Relaxed point defects in In4Sb3As (P-43m)

Each is one defect in a periodic cell, named by the atoms that it adds and removes. Nearby atoms may have rearranged, and its site needn't be the most stable one. Unless it was free, the lattice is the bulk crystal's, which may come from another functional.

Fe in place of one In atom (As6FeIn23Sb18, charge -1, atomic moments summing to 3.5 μB), loosely relaxed in r2SCAN+rVV10:
48
Lattice="6.413 -6.413 6.413 6.413 -6.413 -6.413 6.413 12.8261 0" pbc="T T T"
As 6.487 -6.336 -6.337
Fe 7.897 -4.939 -4.942
In 11.304 4.896 -4.874
Sb 9.484 -6.256 -3.324
Sb 6.577 -3.345 -3.332
Sb 9.616 -0.009 -3.211
Sb 6.398 3.201 -3.193
Sb 12.843 3.226 -3.206
Sb 9.633 6.435 -3.203
In 8.008 -7.897 -1.583
In 11.241 -4.906 -1.578
In 4.925 -4.81 -1.587
In 7.921 -1.586 -1.582
In 14.38 -1.551 -1.559
In 11.282 1.554 -1.565
In 7.968 4.872 -1.559
In 1.536 -1.504 -1.518
In 4.806 1.597 -1.493
Sb 9.633 -9.592 -0.02
As 6.411 -6.408 -0.008
As 12.814 -6.433 -0.013
Sb 3.226 -3.196 -0.017
Sb 9.622 -3.205 -0.012
Sb 16.035 -3.2 0.013
As 6.387 -0.019 -0.019
As 12.832 0.007 -0.006
Sb 9.613 3.196 0.003
As 6.399 6.4 -0.002
Sb 3.075 3.075 0.157
In 14.35 -4.878 1.545
In 11.285 -1.547 1.543
In 7.943 1.512 1.542
In 14.389 1.571 1.537
In 4.829 4.827 1.52
In 11.278 4.87 1.544
In 7.967 7.97 1.533
In 11.331 -8.01 1.597
In 7.963 -4.865 1.553
In 4.812 -1.499 1.598
Sb 9.643 -6.42 3.209
Sb 6.406 -3.186 3.21
Sb 9.614 -0.022 3.219
Sb 6.406 3.197 3.204
Sb 12.834 3.224 3.213
Sb 9.63 6.428 3.209
In 4.902 -4.876 4.891
In 8.008 -1.606 4.923
In 11.274 1.553 4.859

Fe in place of one In atom (As6FeIn23Sb18, charge +1, atomic moments summing to 3.6 μB), loosely relaxed in r2SCAN+rVV10:
48
Lattice="6.413 -6.413 6.413 6.413 -6.413 -6.413 6.413 12.8261 0" pbc="T T T"
As 6.493 -6.332 -6.319
Fe 7.886 -4.939 -4.927
In 11.267 4.879 -4.882
Sb 9.535 -6.246 -3.411
Sb 6.579 -3.302 -3.395
Sb 9.623 0.023 -3.229
Sb 12.835 3.218 -3.248
Sb 9.608 6.436 -3.238
Sb 6.366 3.198 -3.139
In 7.932 -7.885 -1.622
In 4.924 -4.851 -1.639
In 11.25 -4.855 -1.595
In 7.988 -1.572 -1.599
In 11.292 1.563 -1.553
In 7.977 4.874 -1.55
In 1.531 -1.532 -1.501
In 14.37 -1.536 -1.545
In 4.836 1.496 -1.471
In 17.697 1.537 -1.505
Sb 9.62 -9.548 -0.05
As 6.416 -6.38 -0.025
As 12.779 -6.396 0.001
Sb 3.253 -3.216 -0.045
Sb 9.627 -3.207 -0.006
Sb 16.011 -3.205 -0.001
As 6.443 -0.056 -0.008
As 12.823 0.011 0.007
Sb 9.62 3.192 0.01
As 6.414 6.406 0.001
Sb 3.099 3.056 0.211
In 7.968 -4.858 1.547
In 14.367 1.609 1.521
In 11.282 4.874 1.536
In 7.998 7.96 1.529
In 11.281 -7.957 1.572
In 14.331 -4.845 1.564
In 4.866 -1.551 1.552
In 11.291 -1.551 1.556
In 7.988 1.488 1.567
In 4.884 4.866 1.567
Sb 9.604 -6.423 3.229
Sb 6.403 -3.219 3.231
Sb 6.443 3.193 3.196
Sb 12.811 3.224 3.228
Sb 9.635 6.418 3.217
Sb 9.616 -0.08 3.28
In 11.269 1.542 4.878
In 7.91 -1.605 4.966

Fe in place of one In atom (As6FeIn23Sb18, charge +3, atomic moments summing to 2.5 μB), relaxed in r2SCAN+rVV10:
48
Lattice="6.413 -6.413 6.413 6.413 -6.413 -6.413 6.413 12.8261 0" pbc="T T T"
As 6.477 -6.343 -6.33
Fe 7.882 -4.949 -4.966
In 11.27 4.878 -4.865
Sb 9.493 -6.228 -3.383
Sb 6.609 -3.344 -3.381
Sb 9.62 0.007 -3.259
Sb 12.829 3.197 -3.254
Sb 9.6 6.433 -3.244
Sb 6.369 3.221 -3.144
In 7.896 -7.895 -1.594
In 4.936 -4.9 -1.601
In 11.245 -4.847 -1.581
In 8.009 -1.573 -1.577
In 11.281 -11.281 -1.524
In 1.547 -1.529 -1.514
In 14.36 -1.538 -1.535
In 4.859 1.498 -1.482
In 11.288 1.541 -1.542
In 7.977 4.876 -1.524
Sb 9.623 -9.556 -0.058
Sb 3.247 -3.217 -0.055
As 6.408 -6.402 0.016
As 12.801 -6.379 -0.004
Sb 9.636 -3.203 0.014
Sb 16.004 -3.202 0.007
As 6.443 -0.046 -0.013
As 12.831 0.013 -0.002
Sb 9.617 3.179 0.007
As 6.425 6.416 -0.005
Sb 3.077 3.061 0.196
In 11.311 -7.968 1.526
In 4.843 -1.53 1.519
In 14.361 1.615 1.528
In 4.905 4.874 1.542
In 8.001 7.954 1.532
In 7.965 -4.851 1.565
In 14.323 -4.834 1.576
In 11.307 -1.525 1.554
In 7.98 1.477 1.571
In 11.26 4.854 1.559
Sb 9.634 -6.434 3.213
Sb 6.388 -3.182 3.222
Sb 6.435 3.188 3.177
Sb 12.809 3.223 3.231
Sb 9.623 6.413 3.218
Sb 9.636 -0.054 3.275
In 7.909 -1.57 4.946
In 11.28 1.555 4.91

Fe in place of one In atom (As6FeIn23Sb18, charge -3, atomic moments summing to 2.2 μB), loosely relaxed in r2SCAN+rVV10:
48
Lattice="6.413 -6.413 6.413 6.413 -6.413 -6.413 6.413 12.8261 0" pbc="T T T"
As 6.536 -6.279 -6.29
Fe 7.923 -4.919 -4.912
In 11.34 4.925 -4.916
Sb 6.565 -3.36 -3.353
Sb 9.466 -6.271 -3.349
Sb 12.785 -3.21 -3.201
Sb 9.612 -0.042 -3.194
Sb 6.402 3.195 -3.203
Sb 12.833 3.24 -3.195
Sb 9.653 6.421 -3.204
In 8.028 -7.901 -1.574
In 11.231 -4.962 -1.598
In 4.931 -4.794 -1.586
In 7.869 -1.603 -1.585
In 14.375 -1.562 -1.564
In 11.289 1.534 -1.571
In 7.957 4.883 -1.562
In 1.509 -1.468 -1.493
In 4.805 1.602 -1.491
Sb 9.642 -9.61 -0.009
As 6.419 -6.403 -0.007
As 12.814 -6.434 -0.004
Sb 3.218 -3.186 -0.022
Sb 9.62 -3.216 -0.041
Sb 16.047 -3.204 0.014
As 6.386 -0.011 -0.008
As 12.839 0 0
Sb 9.618 3.196 -0.01
As 6.4 6.406 0.008
Sb 3.046 3.052 0.141
In 11.271 -1.559 1.532
In 7.924 1.545 1.543
In 14.396 1.561 1.546
In 4.795 4.798 1.478
In 11.286 4.875 1.54
In 7.962 7.988 1.536
In 11.335 -8.014 1.618
In 7.965 -4.852 1.557
In 14.37 -4.891 1.55
In 4.807 -1.496 1.605
Sb 9.635 -6.417 3.21
Sb 6.405 -3.182 3.21
Sb 9.607 -0.007 3.199
Sb 12.85 3.23 3.216
Sb 9.632 6.436 3.214
In 11.288 1.55 4.849
In 4.933 -4.896 4.916
In 8.009 -1.596 4.922

Fe in place of one In atom (As6FeIn23Sb18, charge -2, atomic moments summing to 2.8 μB), loosely relaxed in r2SCAN+rVV10:
48
Lattice="6.413 -6.413 6.413 6.413 -6.413 -6.413 6.413 12.8261 0" pbc="T T T"
As 6.555 -6.267 -6.271
Fe 7.924 -4.897 -4.9
In 11.342 4.929 -4.907
Sb 9.47 -6.257 -3.354
Sb 6.572 -3.357 -3.355
Sb 12.802 -3.211 -3.204
Sb 9.613 -0.025 -3.208
Sb 12.835 3.231 -3.204
Sb 9.644 6.422 -3.204
In 8.03 -7.902 -1.591
In 11.221 -4.935 -1.595
In 4.922 -4.79 -1.593
In 7.884 -1.598 -1.593
In 14.388 -1.559 -1.562
In 11.279 1.547 -1.57
In 7.963 4.874 -1.563
In 1.515 -1.475 -1.486
In 4.794 1.599 -1.494
Sb 9.641 -9.602 -0.021
As 6.413 -6.411 -0.02
As 12.81 -6.435 -0.018
Sb 3.217 -3.195 -0.016
Sb 9.616 -3.207 -0.026
Sb 16.047 -3.198 0.023
As 6.379 -0.019 -0.013
As 12.835 0.004 -0.007
Sb 9.612 3.195 0.003
As 6.397 6.401 0
Sb 3.055 3.056 0.156
In 14.357 -4.885 1.541
In 11.276 -1.552 1.536
In 7.929 1.521 1.545
In 14.399 1.566 1.542
In 4.805 4.806 1.49
In 11.286 4.871 1.544
In 7.961 7.973 1.538
In 11.332 -8.014 1.61
In 7.962 -4.868 1.55
In 4.805 -1.503 1.614
Sb 9.632 -6.425 3.207
Sb 6.405 -3.196 3.207
Sb 12.808 -3.216 3.212
Sb 9.608 -0.018 3.212
Sb 12.847 3.228 3.218
Sb 9.637 6.432 3.212
In 4.934 -4.902 4.918
In 8.008 -1.614 4.921
In 11.275 1.555 4.852

Fe in place of one In atom (As6FeIn23Sb18, atomic moments summing to 4.2 μB), loosely relaxed in r2SCAN+rVV10:
48
Lattice="6.413 -6.413 6.413 6.413 -6.413 -6.413 6.413 12.8261 0" pbc="T T T"
As 6.497 -6.327 -6.331
Fe 7.912 -4.92 -4.918
In 11.299 4.895 -4.878
Sb 9.497 -6.273 -3.33
Sb 6.567 -3.328 -3.333
Sb 9.616 0.001 -3.22
Sb 6.393 3.206 -3.177
Sb 12.834 3.217 -3.221
Sb 9.624 6.432 -3.218
In 7.971 -7.912 -1.585
In 11.249 -4.88 -1.578
In 4.914 -4.843 -1.593
In 7.958 -1.571 -1.575
In 14.374 -1.548 -1.556
In 11.282 1.553 -1.56
In 7.975 4.873 -1.552
In 11.304 -11.283 -1.521
In 1.547 -1.512 -1.517
In 4.825 1.56 -1.503
Sb 9.625 -9.587 -0.024
As 6.411 -6.407 -0.007
As 12.807 -6.419 -0.012
Sb 3.229 -3.209 -0.025
Sb 9.622 -3.208 -0.004
Sb 16.029 -3.197 0.008
As 6.403 -0.026 -0.015
As 12.827 0.007 -0.004
Sb 9.616 3.193 0.005
As 6.405 6.401 -0.003
Sb 3.09 3.089 0.141
In 14.345 -4.863 1.55
In 11.287 -1.547 1.547
In 14.373 1.58 1.54
In 4.847 4.841 1.535
In 11.276 4.868 1.544
In 7.972 7.96 1.538
In 11.314 -7.995 1.574
In 7.959 -4.865 1.551
In 4.825 -1.52 1.57
In 7.961 1.506 1.551
Sb 9.636 -6.422 3.207
Sb 6.399 -3.192 3.209
Sb 9.62 -0.034 3.237
Sb 6.417 3.194 3.195
Sb 12.824 3.229 3.224
Sb 9.632 6.42 3.215
In 7.967 -1.594 4.913
In 11.273 1.552 4.87

Fe in place of one In atom (As6FeIn23Sb18, charge +2, atomic moments summing to 3 μB), relaxed in r2SCAN+rVV10:
48
Lattice="6.413 -6.413 6.413 6.413 -6.413 -6.413 6.413 12.8261 0" pbc="T T T"
As 6.48 -6.351 -6.333
Fe 7.869 -4.955 -4.932
In 11.26 4.868 -4.887
Sb 9.526 -6.253 -3.386
Sb 6.577 -3.309 -3.378
Sb 12.831 3.213 -3.254
Sb 9.618 0.006 -3.247
Sb 9.616 6.435 -3.246
Sb 6.368 3.198 -3.149
In 7.911 -7.899 -1.603
In 4.922 -4.877 -1.608
In 11.251 -4.855 -1.579
In 7.99 -1.573 -1.585
In 11.289 1.556 -1.555
In 1.544 -1.534 -1.506
In 14.357 -1.535 -1.542
In 4.859 1.498 -1.467
In 17.69 1.541 -1.51
In 7.979 4.874 -1.547
Sb 9.629 -9.541 -0.048
As 6.415 -6.39 -0.003
As 12.795 -6.386 0.004
Sb 3.261 -3.208 -0.043
Sb 9.625 -3.21 0
Sb 16.007 -3.205 -0.009
As 6.45 -0.05 -0.003
As 12.823 0.014 0
Sb 9.619 3.191 0.007
As 6.421 6.411 -0.011
Sb 3.082 3.046 0.19
In 4.863 -1.527 1.546
In 14.371 1.613 1.53
In 4.889 4.871 1.548
In 11.272 4.865 1.544
In 7.998 7.965 1.528
In 11.307 -7.952 1.561
In 7.963 -4.859 1.562
In 14.34 -4.835 1.564
In 11.296 -1.542 1.56
In 7.99 1.495 1.564
Sb 9.622 -6.422 3.229
Sb 6.397 -3.202 3.232
Sb 6.427 3.187 3.177
Sb 12.815 3.226 3.227
Sb 9.627 6.419 3.211
Sb 9.618 -0.067 3.271
In 11.273 1.545 4.883
In 7.91 -1.581 4.957
